Relaxed point defects in CuSiAsS (R3m)

Each is one defect in a periodic cell, named by the atoms that it adds and removes. Nearby atoms may have rearranged, and its site needn't be the most stable one. Unless it was free, the lattice is the bulk crystal's, which may come from another functional.

One interstitial H atom (As12Cu12HS12Si12, charge +1), loosely relaxed in r2SCAN:
49
Lattice="-7.5479 2.1789 -6.1672 -1.887 -7.6261 -6.1672 -9.4349 1.0894 6.1672" pbc="T T T"
Cu -9.414 -5.409 -12.285
Si -9.431 -3.235 -9.583
As -11.313 -4.335 -8.567
As -7.551 -4.343 -8.566
Cu -11.346 -4.293 -6.185
Cu -7.489 -4.314 -6.188
Cu -9.443 -1.051 -6.155
Cu -15.086 -4.312 -6.138
Cu -5.658 -1.055 -6.142
S -7.554 -2.148 -5.557
S -13.201 -5.402 -5.51
S -5.64 -5.413 -5.513
S -15.096 -2.132 -5.516
S -11.331 -2.134 -5.516
S -9.413 1.116 -5.51
S -9.424 -5.246 -5.445
Si -7.549 -2.163 -3.46
Si -13.213 -5.411 -3.405
Si -5.658 -5.417 -3.409
Si -15.107 -2.155 -3.411
Si -11.344 -2.152 -3.411
Si -3.776 -2.157 -3.412
Si -13.22 1.105 -3.368
Si -9.452 1.108 -3.411
Si -5.651 1.108 -3.418
Si -9.447 -5.424 -3.276
As -7.531 -6.514 -2.36
As -13.219 -3.234 -2.38
As -9.434 -3.215 -2.383
As -5.672 -3.234 -2.398
As -1.896 -3.242 -2.371
As -15.1 0.016 -2.365
As -11.326 0.021 -2.373
As -7.548 0.002 -2.431
As -3.767 0.024 -2.391
Cu -7.537 -0.683 -0.183
Cu -13.183 -3.233 0.009
Cu -9.422 -3.193 0.011
Cu -5.67 -3.206 -0.001
Cu -11.37 0.062 0.007
Cu -3.71 0.058 -0.012
H -7.516 1.016 0.453
S -11.303 -4.317 0.649
S -15.082 2.206 0.65
S -13.219 -1.064 0.654
S -9.515 -1.034 0.695
S -5.564 -1.047 0.689
Si -9.44 -1.071 2.805
As -9.458 1.109 3.823

One interstitial H atom (As12Cu12HS12Si12, charge -1), loosely relaxed in r2SCAN:
49
Lattice="-7.5479 2.1789 -6.1672 -1.887 -7.6261 -6.1672 -9.4349 1.0894 6.1672" pbc="T T T"
Si -9.429 -3.256 -9.541
As -11.317 -4.357 -8.535
As -7.531 -4.334 -8.523
Cu -18.812 -4.32 -6.097
Cu -15.079 -4.332 -6.146
Cu -11.297 -4.338 -6.148
Cu -7.536 -4.346 -6.121
Cu -13.209 -1.105 -6.125
Cu -9.421 -1.06 -6.14
Cu -5.644 -1.083 -6.136
S -13.191 -5.426 -5.568
S -9.421 -5.435 -5.47
S -5.643 -5.431 -5.489
S -15.11 -2.17 -5.473
S -11.304 -2.17 -5.499
S -7.545 -2.162 -5.479
S -9.412 1.123 -5.5
Si -5.661 -5.453 -3.387
Si -9.397 -5.436 -3.361
Si -15.031 -2.23 -3.362
Si -11.381 -2.233 -3.391
Si -7.562 -2.185 -3.374
Si -3.786 -2.15 -3.367
Si -13.234 1.065 -3.378
Si -9.464 1.085 -3.398
Si -5.701 1.1 -3.35
As -13.192 -3.447 -2.452
As -7.523 -6.555 -2.364
As -9.448 -3.252 -2.354
As -5.668 -3.281 -2.363
As -1.889 -3.26 -2.352
As -15.101 -0.03 -2.362
As -11.334 -0.029 -2.409
As -7.584 -0.001 -2.36
As -3.892 0.007 -2.293
Cu -13.199 -3.248 -0.072
Cu -11.316 0.007 -0.066
Cu -9.437 -3.238 0.05
Cu -7.543 0.018 0.03
Cu -3.79 0.012 0.078
S -11.328 -4.325 0.691
S -13.205 -1.093 0.684
S -9.429 -1.063 0.696
S -5.675 -1.096 0.686
S -15.071 2.181 0.712
H -11.348 0.201 2.351
Si -11.331 1.705 2.669
Si -9.422 -1.06 2.812
As -9.327 1.108 3.859
